Relaxed crystal structures

Cs2Ag2F9 (I-42m), relaxed in r2SCAN:
{"group": "I-42m", "cell": {"a": 6.129, "c": 13.404}, "sites": [["Cs", "4c", 0, 0.5, 0], ["Ag", "4e", 0, 0, 0.2556], ["F", "2a", 0, 0, 0], ["F", "8i", 0.1586, 0.1586, 0.1561], ["F", "8i", 0.1567, 0.1567, 0.3563]]}

NaAgF6 (R-3), relaxed in r2SCAN:
{"group": "R-3", "cell": {"a": 5.127, "c": 14.625}, "sites": [["Ag", "3a", 0, 0, 0], ["Na", "3b", 0, 0, 0.5], ["F", "18f", 0.3099, 0.2878, 0.0754]]}

Cs4Ag2F13 (P4/mmm), relaxed in r2SCAN:
{"group": "P4/mmm", "cell": {"a": 6.506, "c": 8.751}, "sites": [["Cs", "4i", 0, 0.5, 0.2561], ["Ag", "1a", 0, 0, 0], ["Ag", "1d", 0.5, 0.5, 0.5], ["F", "1b", 0, 0, 0.5], ["F", "2g", 0, 0, 0.2377], ["F", "2h", 0.5, 0.5, 0.2607], ["F", "4j", 0.2088, 0.2088, 0], ["F", "4k", 0.2906, 0.2906, 0.5]]}

Cs4Ag2F13 (Cmmm), relaxed in r2SCAN:
{"group": "Cmmm", "cell": {"a": 8.591, "b": 9.369, "c": 9.187}, "sites": [["Cs", "8m", 0.25, 0.25, 0.2521], ["Ag", "2a", 0, 0, 0], ["Ag", "2c", 0.5, 0, 0.5], ["F", "2b", 0.5, 0, 0], ["F", "4g", 0.2414, 0, 0], ["F", "4h", 0.2746, 0, 0.5], ["F", "4i", 0, 0.2042, 0], ["F", "4j", 0, 0.2762, 0.5], ["F", "4k", 0, 0, 0.2103], ["F", "4l", 0, 0.5, 0.2913]]}

Cs4Ag2F13 (Cmmm), relaxed in r2SCAN:
{"group": "Cmmm", "cell": {"a": 9.149, "b": 9.029, "c": 9.077}, "sites": [["Ag", "2a", 0, 0, 0], ["Ag", "2c", 0.5, 0, 0.5], ["Cs", "8m", 0.25, 0.25, 0.2526], ["F", "2b", 0.5, 0, 0], ["F", "4g", 0.2092, 0, 0], ["F", "4i", 0, 0.2345, 0], ["F", "4k", 0, 0, 0.213], ["F", "4h", 0.2854, 0, 0.5], ["F", "4j", 0, 0.2698, 0.5], ["F", "4l", 0, 0.5, 0.2903]]}

Na2Ag2F13 (P1), relaxed in r2SCAN:
{"group": "P1", "cell": {"a": 5.304, "b": 5.692, "c": 8.135, "alpha": 96.51, "beta": 86.26, "gamma": 90.28}, "sites": [["Ag", "1a", 0, 0, 0], ["Ag", "1a", 0.5638, 0.4242, 0.5369], ["Na", "1a", 0.075, -0.0755, 0.5112], ["Na", "1a", 0.4861, 0.5116, 0.028], ["F", "1a", 0.3003, 0.7532, 0.269], ["F", "1a", 0.1165, 0.0709, 0.2161], ["F", "1a", 0.8861, 0.9326, 0.7848], ["F", "1a", 0.4438, 0.4239, 0.3217], ["F", "1a", 0.679, 0.4225, 0.7511], ["F", "1a", 0.6971, 0.1653, 0.0702], ["F", "1a", 0.3029, 0.8345, 0.9296], ["F", "1a", 0.8674, 0.5673, 0.4645], ["F", "1a", 0.2594, 0.2791, 0.6051], ["F", "1a", 0.1478, 0.284, 0.942], ["F", "1a", 0.8543, 0.7169, 0.0623], ["F", "1a", 0.4199, 0.7258, 0.5999], ["F", "1a", 0.7048, 0.1204, 0.473]]}
